Relaxed structures: R-3m Cs2O(0001) on P42/mnm TiO2(100)

7 cells of Cs2O(0001) on 8 of TiO2(100), with [10-10] along [01-2]; the film is strained by +4.0% and −0.3% in the plane and −2.4% along its normal. The learned potential PET-MAD placed the film on the substrate, for up to three pairs of terminations. DFT then relaxed up to 6 Å on each side of the interface, with the rest of the substrate held and the rest of the film rigid, and the same atoms of each slab alone.

The interface (42 Cs, 149 O and 64 Ti atoms), relaxed in r2SCAN+rVV10:
255
Lattice="5.9148 4.5875 0 -11.8296 9.175 0 0 0 50.4" pbc="T T F"
O -0.002 1.715 7.207
O -5.917 6.302 7.207
O -2.959 6.302 7.207
O -0.002 6.302 7.207
O 2.956 6.302 7.207
O -8.874 10.89 7.207
O -5.917 10.89 7.207
O -2.959 10.89 7.207
Ti -1.482 2.211 8.181
Ti 1.475 2.211 8.181
Ti -7.397 6.798 8.181
Ti -4.44 6.798 8.181
Ti -1.482 6.798 8.181
Ti 1.475 6.798 8.181
Ti -7.397 11.386 8.181
Ti -4.44 11.386 8.181
O -2.955 3.413 8.963
O 0.003 3.413 8.963
O 2.96 3.413 8.963
O -8.87 8 8.963
O -5.912 8 8.963
O -2.955 8 8.963
O 0.003 8 8.963
O -5.912 12.588 8.963
O -4.435 5.592 9.55
O -1.478 5.592 9.55
O 1.48 5.592 9.55
O 4.437 5.592 9.55
O -10.35 10.18 9.55
O -7.393 10.18 9.55
O -4.435 10.18 9.55
O -1.478 10.18 9.55
Ti -2.967 4.555 10.423
Ti -0.01 4.555 10.423
Ti 2.948 4.555 10.423
Ti -8.882 9.142 10.423
Ti -5.924 9.142 10.423
Ti -2.967 9.142 10.423
Ti -0.01 9.142 10.423
Ti -5.925 13.73 10.423
O -4.437 3.74 11.318
O -1.479 3.74 11.318
O 1.478 3.74 11.318
O 4.435 3.74 11.318
O -10.352 8.327 11.318
O -7.394 8.327 11.318
O -4.437 8.327 11.318
O -1.479 8.327 11.318
O 0 1.45 11.832
O -5.914 6.037 11.832
O -2.957 6.037 11.832
O 0 6.037 11.832
O 2.958 6.037 11.832
O -8.872 10.625 11.832
O -5.914 10.625 11.832
O -2.957 10.625 11.832
Ti -1.479 2.294 12.737
Ti 1.479 2.294 12.737
Ti -7.394 6.881 12.737
Ti -4.436 6.881 12.737
Ti -1.479 6.881 12.737
Ti 1.479 6.881 12.737
Ti -7.393 11.469 12.737
Ti -4.436 11.469 12.737
O -2.957 3.192 13.635
O 0 3.192 13.635
O 2.957 3.192 13.635
O -8.872 7.779 13.635
O -5.915 7.779 13.635
O -2.957 7.779 13.635
O 0 7.779 13.635
O -5.915 12.367 13.635
O -4.436 5.485 14.133
O -1.479 5.485 14.133
O 1.479 5.485 14.133
O 4.436 5.485 14.133
O -10.351 10.073 14.133
O -7.393 10.073 14.133
O -4.436 10.073 14.133
O -1.479 10.073 14.133
Ti 0 0 15.03
Ti -5.915 4.588 15.03
Ti -2.957 4.588 15.03
Ti 0 4.588 15.03
Ti 2.957 4.588 15.03
Ti -8.872 9.175 15.03
Ti -5.915 9.175 15.03
Ti -2.957 9.175 15.03
O -4.436 3.689 15.928
O -1.479 3.689 15.928
O 1.479 3.689 15.928
O 4.436 3.689 15.928
O -10.351 8.277 15.928
O -7.394 8.277 15.928
O -4.436 8.277 15.928
O -1.479 8.277 15.928
O 0 1.396 16.426
O -5.915 5.983 16.426
O -2.957 5.983 16.426
O 0 5.983 16.426
O 2.957 5.983 16.426
O -8.872 10.571 16.426
O -5.915 10.571 16.426
O -2.957 10.571 16.426
Ti -1.479 2.294 17.324
Ti 1.479 2.294 17.324
Ti -7.394 6.881 17.324
Ti -4.436 6.881 17.324
Ti -1.479 6.881 17.324
Ti 1.479 6.881 17.324
Ti -7.393 11.469 17.324
Ti -4.436 11.469 17.324
O -2.957 3.192 18.222
O 0 3.192 18.222
O 2.957 3.192 18.222
O -8.872 7.779 18.222
O -5.915 7.779 18.222
O -2.957 7.779 18.222
O 0 7.779 18.222
O -5.915 12.367 18.222
O -4.436 5.485 18.72
O -1.479 5.485 18.72
O 1.479 5.485 18.72
O 4.436 5.485 18.72
O -10.351 10.073 18.72
O -7.393 10.073 18.72
O -4.436 10.073 18.72
O -1.479 10.073 18.72
Ti 0 0 19.618
Ti -5.915 4.588 19.618
Ti -2.957 4.588 19.618
Ti 0 4.588 19.618
Ti 2.957 4.588 19.618
Ti -8.872 9.175 19.618
Ti -5.915 9.175 19.618
Ti -2.957 9.175 19.618
O -4.436 3.726 20.541
O -1.478 3.726 20.542
O 1.48 3.728 20.544
O 4.437 3.728 20.547
O -10.351 8.314 20.545
O -7.393 8.312 20.543
O -4.436 8.31 20.546
O -1.48 8.312 20.544
O -0.002 6.013 21.049
O 2.959 6.015 21.048
O 0.001 1.427 21.05
O -5.913 6.01 21.055
O -2.96 6.008 21.057
O -8.87 10.602 21.053
O -5.917 10.601 21.055
O -2.959 10.601 21.05
Ti -1.476 2.286 21.904
Ti 1.483 2.287 21.91
Ti -7.393 6.869 21.912
Ti -4.437 6.871 21.916
Ti -1.479 6.872 21.909
Ti 1.48 6.873 21.907
Ti -7.391 11.462 21.918
Ti -4.435 11.459 21.912
O -2.955 3.301 22.833
O 0 3.298 22.839
O 2.957 3.299 22.85
O -8.875 7.883 22.84
O -5.914 7.882 22.84
O -2.958 7.88 22.846
O -0.004 7.885 22.838
O -5.914 12.473 22.851
O -4.44 5.694 23.421
O -1.476 5.697 23.405
O 1.481 5.697 23.389
O 4.435 5.7 23.403
O -10.355 10.284 23.398
O -7.394 10.284 23.408
O -4.431 10.277 23.401
O -1.48 10.271 23.397
Ti -0.004 4.544 24.147
Ti -2.96 4.531 24.157
Ti 2.96 4.548 24.159
Ti -8.873 9.125 24.154
Ti -5.91 9.12 24.159
Ti -2.955 9.123 24.159
Ti 0 9.114 24.163
Ti -5.916 13.723 24.16
O -4.431 4.031 25.208
O -1.478 4.079 25.218
O 1.475 4.113 25.219
O 4.435 4.102 25.238
O -7.394 8.644 25.196
O -10.351 8.688 25.227
O -4.436 8.666 25.225
O -1.478 8.674 25.236
Cs -2.313 2.219 27.675
Cs -0.581 6.22 27.712
Cs 1.957 2.777 27.872
Cs -4.861 5.556 27.934
Cs -5.714 12.612 27.99
Cs -3.156 9.404 28.064
Cs -7.376 8.707 28.18
O -0.112 1.308 29.447
O -2.597 4.615 29.368
O 1.594 5.243 29.375
O -0.869 8.52 29.569
O -7.7 11.132 29.714
O -3.432 11.793 29.742
O -5.09 7.865 29.761
Cs -0.371 3.743 30.754
Cs 1.406 7.619 30.803
Cs 3.821 4.449 30.853
Cs -2.787 6.924 30.923
Cs -7.067 6.281 31.034
Cs -9.734 9.656 30.974
Cs -5.413 10.291 31.058
Cs -0.115 1.275 34.201
Cs -2.65 4.552 34.201
Cs 1.575 5.207 34.201
Cs -5.185 7.829 34.201
Cs -0.96 8.484 34.201
Cs -7.72 11.105 34.201
Cs -3.495 11.761 34.201
O -0.388 3.686 35.681
O 3.837 4.341 35.681
O -7.148 6.307 35.681
O -2.923 6.962 35.681
O 1.302 7.618 35.681
O -9.683 9.584 35.681
O -5.458 10.239 35.681
Cs -2.362 2.155 37.171
Cs 1.863 2.811 37.171
Cs -4.897 5.432 37.171
Cs -0.672 6.088 37.171
Cs -7.432 8.709 37.171
Cs -3.207 9.364 37.171
Cs -5.742 12.641 37.171
Cs -0.428 3.652 40.404
Cs 3.797 4.308 40.404
Cs -7.187 6.274 40.404
Cs -2.962 6.929 40.404
Cs 1.262 7.584 40.404
Cs -9.722 9.55 40.404
Cs -5.497 10.206 40.404
O -2.39 2.15 41.832
O 1.835 2.806 41.832
O -4.925 5.427 41.832
O -0.7 6.082 41.832
O -7.46 8.704 41.832
O -3.235 9.359 41.832
O -5.77 12.636 41.832
Cs -0.147 1.25 43.363
Cs -2.682 4.527 43.363
Cs 1.543 5.182 43.363
Cs -5.217 7.804 43.363
Cs -0.992 8.459 43.363
Cs -7.752 11.081 43.363
Cs -3.527 11.736 43.363

The strained slab of R-3m Cs2O(0001) alone (42 Cs and 21 O atoms), relaxed in r2SCAN+rVV10:
63
Lattice="5.9148 4.5875 0 -11.8296 9.175 0 0 0 28.8" pbc="T T F"
Cs -2.296 2.203 6.716
Cs 1.935 2.857 6.716
Cs -4.831 5.471 6.718
Cs -0.609 6.131 6.722
Cs -7.367 8.757 6.716
Cs -3.137 9.41 6.715
Cs -5.676 12.683 6.718
O -0.049 1.323 8.192
O -2.584 4.598 8.205
O 1.642 5.253 8.196
O -5.119 7.875 8.187
O -0.895 8.53 8.203
O -7.653 11.153 8.205
O -3.429 11.807 8.198
Cs -0.325 3.723 9.665
Cs 3.897 4.385 9.666
Cs -7.086 6.35 9.663
Cs -2.868 7.004 9.665
Cs 1.362 7.655 9.668
Cs -9.627 9.624 9.665
Cs -5.396 10.277 9.665
Cs -0.102 1.284 12.904
Cs -2.637 4.561 12.904
Cs 1.588 5.216 12.904
Cs -5.172 7.838 12.904
Cs -0.947 8.493 12.904
Cs -7.707 11.114 12.904
Cs -3.482 11.77 12.904
O -0.375 3.695 14.384
O 3.85 4.35 14.384
O -7.134 6.316 14.384
O -2.91 6.971 14.384
O 1.315 7.627 14.384
O -9.669 9.593 14.384
O -5.444 10.248 14.384
Cs -2.349 2.164 15.874
Cs 1.876 2.82 15.874
Cs -4.884 5.441 15.874
Cs -0.659 6.097 15.874
Cs -7.418 8.718 15.874
Cs -3.194 9.373 15.874
Cs -5.729 12.65 15.874
Cs -0.414 3.661 19.107
Cs 3.811 4.317 19.107
Cs -7.174 6.283 19.107
Cs -2.949 6.938 19.107
Cs 1.276 7.593 19.107
Cs -9.709 9.559 19.107
Cs -5.484 10.215 19.107
O -2.377 2.159 20.536
O 1.848 2.815 20.536
O -4.912 5.436 20.536
O -0.687 6.091 20.536
O -7.447 8.713 20.536
O -3.222 9.368 20.536
O -5.757 12.645 20.536
Cs -0.134 1.259 22.066
Cs -2.669 4.536 22.066
Cs 1.556 5.191 22.066
Cs -5.203 7.813 22.066
Cs -0.979 8.468 22.066
Cs -7.738 11.09 22.066
Cs -3.514 11.745 22.066
